Relaxed crystal structures

BaFe2Si2O8 (P-3), relaxed in r2SCAN+U:
{"group": "P-3", "cell": {"a": 5.408, "c": 8.019}, "sites": [["Ba", "1a", 0, 0, 0], ["Fe", "2d", "1/3", "2/3", 0.2986], ["Si", "2d", "1/3", "2/3", 0.7242], ["O", "2d", "1/3", "2/3", 0.5246], ["O", "6g", 0.4254, 0.4029, 0.2029]]}

SrFe2Si2O8 (P-3), relaxed in r2SCAN+U:
{"group": "P-3", "cell": {"a": 5.311, "c": 7.762}, "sites": [["Sr", "1a", 0, 0, 0], ["Fe", "2d", "1/3", "2/3", 0.2913], ["Si", "2d", "1/3", "2/3", 0.7306], ["O", "2d", "1/3", "2/3", 0.5244], ["O", "6g", 0.4024, 0.3776, 0.1957]]}

PbFe2Si2O8 (P-3), relaxed in r2SCAN+U:
{"group": "P-3", "cell": {"a": 5.342, "c": 7.757}, "sites": [["Pb", "1a", 0, 0, 0], ["Fe", "2d", "1/3", "2/3", 0.2908], ["Si", "2d", "1/3", "2/3", 0.7304], ["O", "2d", "1/3", "2/3", 0.5242], ["O", "6g", 0.0244, 0.4066, 0.8039]]}

BaFe2Si2O8 (P31m), relaxed in r2SCAN+U:
{"group": "P31m", "cell": {"a": 5.314, "c": 8.227}, "sites": [["Ba", "1a", 0, 0, 0], ["Fe", "2b", "1/3", "2/3", 0.2826], ["Si", "2b", "1/3", "2/3", 0.7008], ["O", "2b", "1/3", "2/3", 0.5118], ["O", "3c", 0.3664, 0, 0.1946], ["O", "3c", 0.4987, 0, 0.7805]]}

SrFe2O(BO3)2 (R-3), relaxed in r2SCAN+U:
{"group": "R-3", "cell": {"a": 5.047, "c": 24.777}, "sites": [["Sr", "3a", 0, 0, 0], ["Fe", "6c", 0, 0, 0.4283], ["B", "6c", 0, 0, 0.2684], ["O", "3b", 0, 0, 0.5], ["O", "18f", 0.4158, 0.3716, 0.0631]]}

BaFe2Si2O8 (P321), relaxed in r2SCAN+U:
{"group": "P321", "cell": {"a": 5.395, "c": 8.057}, "sites": [["Ba", "1a", 0, 0, 0], ["Fe", "2d", "1/3", "2/3", 0.2998], ["Si", "2d", "1/3", "2/3", 0.7234], ["O", "2d", "1/3", "2/3", 0.5247], ["O", "6g", 0.4236, 0.4012, 0.204]]}

LaFe2Si2O8 (P1), relaxed in r2SCAN+U:
{"group": "P1", "cell": {"a": 5.042, "b": 5.068, "c": 7.91, "alpha": 86.68, "beta": 86.75, "gamma": 60.56}, "sites": [["La", "1a", 0, 0, 0], ["Fe", "1a", 0.2722, 0.3768, 0.3437], ["Fe", "1a", 0.6788, 0.7403, 0.6775], ["Si", "1a", 0.3872, 0.3457, 0.7516], ["Si", "1a", 0.6755, 0.6962, 0.2679], ["O", "1a", 0.079, 0.6652, 0.7759], ["O", "1a", 0.3591, 0.6877, 0.2555], ["O", "1a", 0.4054, 0.0513, 0.8591], ["O", "1a", 0.449, 0.2284, 0.5571], ["O", "1a", 0.5943, 0.0443, 0.2195], ["O", "1a", 0.6632, 0.3913, 0.8162], ["O", "1a", 0.842, 0.5837, 0.4495], ["O", "1a", 0.9619, 0.4703, 0.146]]}

SrFe2Si2O8 (P1), relaxed in r2SCAN+U:
{"group": "P1", "cell": {"a": 5.074, "b": 5.093, "c": 7.904, "alpha": 85.31, "beta": 86.36, "gamma": 60.08}, "sites": [["Sr", "1a", 0, 0, 0], ["Fe", "1a", 0.2696, 0.3588, 0.3278], ["Fe", "1a", 0.6936, 0.7374, 0.6735], ["Si", "1a", 0.3919, 0.333, 0.734], ["Si", "1a", 0.6691, 0.6852, 0.2648], ["O", "1a", 0.0737, 0.6458, 0.7553], ["O", "1a", 0.3584, 0.6708, 0.2556], ["O", "1a", 0.4438, 0.0317, 0.8496], ["O", "1a", 0.4496, 0.1875, 0.5475], ["O", "1a", 0.5868, 0.0312, 0.2116], ["O", "1a", 0.6547, 0.4079, 0.7788], ["O", "1a", 0.8318, 0.579, 0.4507], ["O", "1a", 0.9591, 0.4539, 0.1499]]}

SrFe2O(BO3)2 (R-3), relaxed in r2SCAN:
{"group": "R-3", "cell": {"a": 5.052, "c": 24.576}, "sites": [["Sr", "3a", 0, 0, 0], ["Fe", "6c", 0, 0, 0.4283], ["B", "6c", 0, 0, 0.2682], ["O", "3b", 0, 0, 0.5], ["O", "18f", 0.4174, 0.3736, 0.0632]]}

BaFe2Si2O8 (P-3), relaxed in PBEsol:
{"group": "P-3", "cell": {"a": 5.391, "c": 7.966}, "sites": [["Ba", "1a", 0, 0, 0], ["Fe", "2d", "1/3", "2/3", 0.2962], ["Si", "2d", "1/3", "2/3", 0.7239], ["O", "2d", "1/3", "2/3", 0.5216], ["O", "6g", 0.4197, 0.3978, 0.2019]]}
